Relaxed structures: R-3c LaAlO3(10-14) on Fm-3m CeO2(110)

1 cell of LaAlO3(10-14) on 2 of CeO2(110), with [1-210] along [001]; the film is strained by +1.5% and +1.4% in the plane and −0.5% along its normal. The learned potential PET-MAD placed the film on the substrate, for up to three pairs of terminations. DFT then relaxed up to 6 Å on each side of the interface, with the rest of the substrate held and the rest of the film rigid, and the same atoms of each slab alone.

The strained slab of R-3c LaAlO3(10-14) alone (14 Al, 14 La and 42 O atoms), relaxed in r2SCAN+rVV10:
70
Lattice="0 5.4222 0 -7.6681 0 0 0 0 32" pbc="T T F"
O -7.569 1.676 7.04
O -3.737 3.737 7.039
O -5.636 0.036 8.027
La -5.633 2.698 7.952
La -1.799 2.716 7.951
O -1.801 5.376 8.02
Al -7.561 0.212 8.117
Al -3.724 5.201 8.116
O -3.683 1.476 9.071
O -7.523 3.937 9.071
O -7.603 1.183 9.627
O -3.762 4.23 9.627
La -5.638 0.005 10.694
O -5.644 2.622 10.652
Al -7.562 2.704 10.68
Al -3.729 2.708 10.68
O -1.81 2.79 10.666
La -1.805 5.408 10.696
O -3.663 1.211 11.857
O -7.485 4.202 11.857
O -7.636 1.509 12.174
O -3.817 3.903 12.172
La -5.655 2.706 13.344
La -1.821 2.707 13.345
O -1.821 5.269 13.33
Al -7.569 5.417 13.344
Al -3.734 5.416 13.344
O -5.648 0.141 13.355
O -3.621 1.439 14.585
O -7.479 3.973 14.583
O -0.016 1.258 14.761
O -3.83 4.147 14.76
O -5.662 2.557 15.986
Al -7.576 2.705 16
Al -3.742 2.706 16
O -1.821 2.852 16.011
La -5.662 5.418 16
La -1.828 5.417 16
O -3.652 1.262 17.238
O -7.462 4.15 17.241
O -0.003 1.436 17.416
O -3.857 3.969 17.417
O -1.835 5.269 18.642
O -5.663 0.141 18.667
La -5.669 2.706 18.655
La -1.835 2.707 18.656
Al -7.583 5.417 18.656
Al -3.749 5.416 18.656
O -3.665 1.504 19.823
O -7.516 3.904 19.82
O -7.664 1.212 20.129
O -3.818 4.197 20.13
La -5.68 0.005 21.296
O -5.675 2.622 21.316
Al -7.59 2.704 21.312
Al -3.754 2.706 21.313
O -1.84 2.787 21.331
La -1.848 5.408 21.298
O -3.72 1.187 22.366
O -7.545 4.222 22.366
O -7.629 1.471 22.91
O -3.801 3.94 22.91
Al -3.759 0.211 23.878
Al -7.59 5.2 23.876
O -5.683 0.038 23.976
La -5.685 2.696 24.03
La -1.851 2.719 24.029
O -1.849 5.372 23.968
O -3.745 1.684 24.954
O -7.582 3.725 24.953

The interface (14 Al, 20 Ce, 14 La and 82 O atoms), relaxed in r2SCAN+rVV10:
130
Lattice="0 5.4222 0 -7.6681 0 0 0 0 50.4" pbc="T T F"
O -3.834 1.415 6.689
O 0 1.415 6.689
O -3.843 3.987 6.694
O -0.008 3.987 6.694
Ce -5.75 2.706 6.818
Ce -1.916 2.706 6.818
Ce -3.833 5.419 8.453
Ce 0.001 5.419 8.453
O -5.748 1.36 8.564
O -1.915 1.36 8.564
O -5.751 4.057 8.565
O -1.917 4.057 8.565
O -3.833 1.354 10.481
O 0.001 1.354 10.481
Ce -5.751 2.711 10.525
Ce -1.917 2.711 10.525
O -3.835 4.06 10.48
O -0.001 4.06 10.48
Ce -3.834 0 12.389
Ce 0 0 12.389
O -5.751 1.355 12.389
O -1.917 1.355 12.389
O -5.751 4.067 12.389
O -1.917 4.067 12.389
O -3.834 1.355 14.306
O 0 1.355 14.306
Ce -5.751 2.711 14.306
Ce -1.917 2.711 14.306
O -3.834 4.067 14.306
O 0 4.067 14.306
Ce -3.834 0 16.223
Ce 0 0 16.223
O -5.751 1.355 16.223
O -1.917 1.355 16.223
O -5.751 4.067 16.223
O -1.917 4.067 16.223
O -3.834 1.355 18.14
O 0 1.355 18.14
Ce -5.751 2.711 18.14
Ce -1.917 2.711 18.14
O -3.834 4.067 18.14
O 0 4.067 18.14
Ce -3.827 0.011 20.032
Ce -0.008 0.011 20.031
O -1.917 1.365 20.04
O -5.753 1.365 20.054
O -5.751 4.081 20.063
O -1.919 4.073 20.06
O -3.8 1.384 21.935
O -0.038 1.385 21.938
Ce -5.752 2.729 22.014
Ce -1.92 2.714 22.039
O -3.812 4.088 21.99
O -0.024 4.087 21.984
O -5.748 1.275 23.666
Ce -7.624 0.038 23.761
Ce -3.887 0.041 23.767
O -1.928 1.287 23.853
O -5.755 4.065 23.986
O -1.916 3.981 24.156
O -7.569 1.095 25.776
O -3.937 1.098 25.811
La -1.925 2.382 26.099
La -5.755 2.432 26.858
O -5.752 4.896 27.002
O -1.915 5.357 26.998
Al -3.822 5.246 27.112
Al -0.009 5.264 27.098
O -3.657 3.552 27.813
O -0.172 3.624 27.906
O -7.493 1.003 28.399
O -3.982 0.93 28.48
Al -3.793 2.487 29.486
Al -0.042 2.475 29.486
O -5.742 2.705 29.463
La -1.896 5.227 29.541
O -1.922 2.327 29.631
La -5.765 5.205 29.651
O -3.725 3.995 30.697
O -0.105 3.886 30.809
O -7.546 1.177 30.896
O -3.964 1.294 31.015
La -5.761 2.51 32.194
La -1.927 2.509 32.193
O -5.761 5.072 32.18
Al -3.841 5.22 32.194
Al -0.006 5.22 32.194
O -1.92 5.367 32.205
O -7.561 1.243 33.435
O -3.751 3.777 33.432
O -3.956 1.062 33.61
O -0.102 3.951 33.609
O -1.934 2.361 34.835
Al -3.848 2.509 34.849
Al -0.014 2.509 34.849
La -5.768 5.221 34.849
La -1.934 5.221 34.85
O -5.762 2.656 34.861
O -7.592 1.066 36.088
O -3.734 3.954 36.09
O -3.943 1.24 36.265
O -0.13 3.773 36.266
La -5.776 2.51 37.506
La -1.941 2.509 37.505
O -5.775 5.072 37.491
Al -3.855 5.22 37.505
Al -0.021 5.22 37.505
O -1.935 5.367 37.517
O -7.591 1.297 38.682
O -3.956 1.145 38.821
O -3.764 3.849 38.824
O -0.117 3.987 38.96
La -5.759 5.188 40.121
O -1.94 2.404 40.177
Al -3.863 2.499 40.162
Al -0.022 2.513 40.163
O -5.778 2.654 40.157
La -1.973 5.184 40.171
O -7.604 0.989 41.243
O -3.957 1.077 41.335
O -3.797 3.823 41.611
O -0.085 3.744 41.717
Al -3.879 5.39 42.748
Al -0.007 5.363 42.718
O -1.955 5.209 42.825
La -5.774 2.431 42.852
La -1.948 2.386 42.894
O -5.767 5.032 42.887
O -0.005 1.436 43.785
O -3.882 1.458 43.846

The strained slab of R-3c LaAlO3(10-14) alone (14 Al, 14 La and 42 O atoms), relaxed in r2SCAN+rVV10:
70
Lattice="0 5.4222 0 -7.6681 0 0 0 0 32" pbc="T T F"
O -7.636 1.57 7.004
O -3.841 1.555 7.061
La -1.898 2.528 7.925
La -5.742 2.569 7.98
O -5.746 5.15 7.952
O -1.896 5.333 8.026
Al -7.631 0.095 8.098
Al -3.845 0.071 8.125
O -3.763 3.867 9.121
O -0.046 3.932 9.205
O -7.541 1.188 9.514
O -3.927 1.111 9.599
O -1.909 2.517 10.641
Al -7.656 2.616 10.679
Al -3.823 2.634 10.679
O -5.736 2.787 10.692
La -5.756 5.307 10.725
La -1.883 5.309 10.665
O -3.712 4.112 11.88
O -7.569 1.276 12.027
O -0.102 3.98 12.004
O -3.91 1.42 12.161
La -5.747 2.631 13.344
La -1.912 2.63 13.343
O -5.747 5.192 13.33
Al -7.66 5.34 13.344
Al -3.826 5.341 13.344
O -1.906 0.065 13.355
O -7.547 1.363 14.585
O -3.736 3.897 14.582
O -3.942 1.182 14.761
O -0.088 4.071 14.76
O -1.92 2.481 15.986
Al -3.834 2.629 16
Al 0 2.63 16
O -5.747 2.776 16.011
La -5.754 5.341 15.999
La -1.92 5.342 16
O -7.578 1.186 17.238
O -3.72 4.074 17.241
O -3.929 1.36 17.416
O -0.115 3.893 17.416
O -5.761 5.192 18.641
O -1.921 0.065 18.667
La -5.761 2.631 18.656
La -1.927 2.63 18.655
Al -3.841 5.341 18.655
Al -0.007 5.34 18.655
O -7.577 1.418 19.833
O -3.942 1.266 19.972
O -3.75 3.97 19.974
O -0.102 4.108 20.11
O -1.926 2.524 21.328
Al -3.849 2.619 21.312
Al -0.008 2.633 21.313
O -5.764 2.774 21.308
La -5.745 5.309 21.271
La -1.959 5.304 21.322
O -7.59 1.109 22.393
O -3.943 1.198 22.485
O -3.783 3.943 22.761
O -0.071 3.865 22.867
Al -7.661 0.061 23.868
Al -3.865 0.088 23.899
La -1.934 2.507 24.045
La -5.76 2.551 24.002
O -5.753 5.153 24.037
O -1.94 5.33 23.976
O -7.659 1.556 24.935
O -3.868 1.578 24.996

The interface (14 Al, 20 Ce, 14 La and 82 O atoms), relaxed in r2SCAN+rVV10:
130
Lattice="0 5.4222 0 -7.6681 0 0 0 0 50.4" pbc="T T F"
O -3.834 1.415 6.718
O 0 1.415 6.718
O -3.843 3.987 6.723
O -0.008 3.987 6.723
Ce -5.75 2.706 6.847
Ce -1.916 2.706 6.847
Ce -3.833 5.419 8.482
Ce 0.001 5.419 8.482
O -5.748 1.36 8.593
O -1.915 1.36 8.593
O -5.751 4.057 8.594
O -1.917 4.057 8.594
O -3.833 1.354 10.51
O 0.001 1.354 10.51
O -3.835 4.06 10.509
O -0.001 4.06 10.509
Ce -5.751 2.711 10.554
Ce -1.917 2.711 10.554
Ce -3.834 0 12.418
Ce 0 0 12.418
O -5.751 1.355 12.418
O -1.917 1.355 12.418
O -5.751 4.067 12.418
O -1.917 4.067 12.418
O -3.834 1.355 14.335
O 0 1.355 14.335
Ce -5.751 2.711 14.335
Ce -1.917 2.711 14.335
O -3.834 4.067 14.335
O 0 4.067 14.335
Ce -3.834 0 16.252
Ce 0 0 16.252
O -5.751 1.355 16.252
O -1.917 1.355 16.252
O -5.751 4.067 16.252
O -1.917 4.067 16.252
O -3.834 1.355 18.169
O 0 1.355 18.169
Ce -5.751 2.711 18.169
Ce -1.917 2.711 18.169
O -3.834 4.067 18.169
O 0 4.067 18.169
Ce -0.001 0.009 20.057
O -5.718 1.359 20.097
O -1.952 1.359 20.081
O -5.786 4.064 20.082
O -1.883 4.065 20.098
Ce -3.835 5.415 20.057
O -0.018 1.336 21.909
O -3.852 4.093 21.912
O -3.82 1.394 22.067
Ce -5.748 2.711 22.066
Ce -1.913 2.716 22.066
O -7.653 4.035 22.068
Ce -3.829 0.063 23.807
Ce -7.663 5.368 23.807
O -5.973 1.369 23.935
O -2.136 4.059 23.939
O -1.685 1.367 24.013
O -5.515 4.062 24.02
O -3.891 1.357 25.682
O -0.051 4.081 25.686
La -5.845 2.687 26.303
La -2.012 2.755 26.289
O -5.879 0.143 26.863
O -2.044 5.298 26.85
Al -3.945 0.102 26.993
Al -0.115 5.341 26.994
O -0.209 1.655 27.637
O -4.034 3.789 27.636
O -3.872 1.131 28.384
O -0.049 4.314 28.386
O -5.873 2.597 29.402
Al -3.948 2.664 29.372
O -2.038 2.845 29.426
Al -0.112 2.78 29.372
La -5.863 0.035 29.493
La -2.029 5.411 29.494
O -0.192 1.293 30.645
O -4.04 4.149 30.643
O -3.862 1.448 30.841
O -0.007 3.996 30.842
Al -3.945 0.009 32.084
Al -0.111 0.01 32.084
O -5.859 0.156 32.095
La -5.865 2.721 32.084
La -2.031 2.722 32.084
O -2.031 5.284 32.07
O -3.832 1.455 33.325
O -0.021 3.989 33.322
O -0.227 1.274 33.501
O -4.04 4.163 33.5
La -5.873 0.011 34.74
La -2.038 0.01 34.739
O -5.873 2.573 34.726
Al -3.953 2.721 34.74
Al -0.118 2.72 34.74
O -2.032 2.868 34.751
O -3.862 1.278 35.978
O -0.005 4.166 35.981
O -0.214 1.452 36.156
O -4.068 3.985 36.157
Al -3.96 0.009 37.396
Al -0.126 0.01 37.396
O -5.873 0.156 37.407
La -5.88 2.721 37.395
La -2.046 2.722 37.396
O -2.046 5.284 37.382
O -0.226 1.422 38.658
O -4.042 4.016 38.658
O -3.86 1.321 38.775
O -0.041 4.118 38.773
La -5.882 0.014 40.041
La -2.048 0.008 40.043
O -5.871 2.607 40.055
Al -3.956 2.741 40.054
Al -0.124 2.699 40.054
O -2.036 2.833 40.073
O -0.179 1.224 41.156
O -4.024 4.215 41.156
O -3.893 1.458 41.615
O -0.051 3.982 41.615
Al -0.118 0.235 42.643
Al -3.956 5.205 42.642
O -5.859 0.077 42.747
O -2.025 5.362 42.735
La -5.858 2.704 42.77
La -2.024 2.739 42.768
O -0.141 1.718 43.715
O -3.975 3.721 43.716

The strained slab of R-3c LaAlO3(10-14) alone (14 Al, 14 La and 42 O atoms), relaxed in r2SCAN+rVV10:
70
Lattice="0 5.4222 0 -7.6681 0 0 0 0 32" pbc="T T F"
O -3.946 1.714 7.019
O -0.11 3.735 7.019
O -5.888 0.073 8.003
La -5.893 2.711 7.955
La -2.059 2.737 7.954
O -2.054 5.374 7.993
Al -3.959 0.241 8.091
Al -0.128 5.207 8.092
O -0.191 1.465 9.108
O -4.018 3.983 9.108
O -3.893 1.225 9.577
O -0.07 4.224 9.578
La -5.874 0.017 10.692
La -2.04 0.01 10.694
O -5.878 2.608 10.652
Al -3.958 2.699 10.681
Al -0.122 2.749 10.681
O -2.043 2.838 10.671
O -0.206 1.325 11.956
O -4.054 4.123 11.953
O -3.864 1.424 12.075
O -0.011 4.025 12.074
Al -3.954 0.011 13.346
Al -0.12 0.012 13.346
La -5.874 2.723 13.345
La -2.04 2.724 13.346
O -2.04 5.286 13.332
O -5.868 0.158 13.357
O -3.84 1.457 14.587
O -0.03 3.991 14.584
O -0.235 1.276 14.762
O -4.049 4.165 14.761
La -5.882 0.013 16.002
La -2.047 0.012 16.001
O -5.881 2.575 15.987
Al -3.961 2.723 16.001
Al -0.127 2.722 16.001
O -2.041 2.869 16.013
O -3.871 1.28 17.24
O -0.014 4.168 17.242
O -0.222 1.454 17.417
O -4.077 3.987 17.418
O -2.054 5.286 18.643
Al -3.968 0.011 18.657
Al -0.134 0.012 18.657
O -5.882 0.158 18.669
La -5.888 2.723 18.657
La -2.055 2.724 18.658
O -0.235 1.424 19.92
O -4.051 4.018 19.92
O -3.869 1.323 20.037
O -0.049 4.12 20.034
La -5.891 0.016 21.302
La -2.056 0.01 21.304
O -5.88 2.609 21.317
Al -3.965 2.743 21.316
Al -0.133 2.701 21.316
O -2.045 2.835 21.334
O -0.188 1.226 22.418
O -4.033 4.217 22.418
O -3.902 1.46 22.877
O -0.06 3.984 22.877
Al -0.127 0.237 23.905
Al -3.965 5.207 23.904
O -5.867 0.079 24.009
La -5.867 2.707 24.032
La -2.033 2.741 24.03
O -2.034 5.364 23.997
O -0.15 1.72 24.977
O -3.984 3.723 24.977
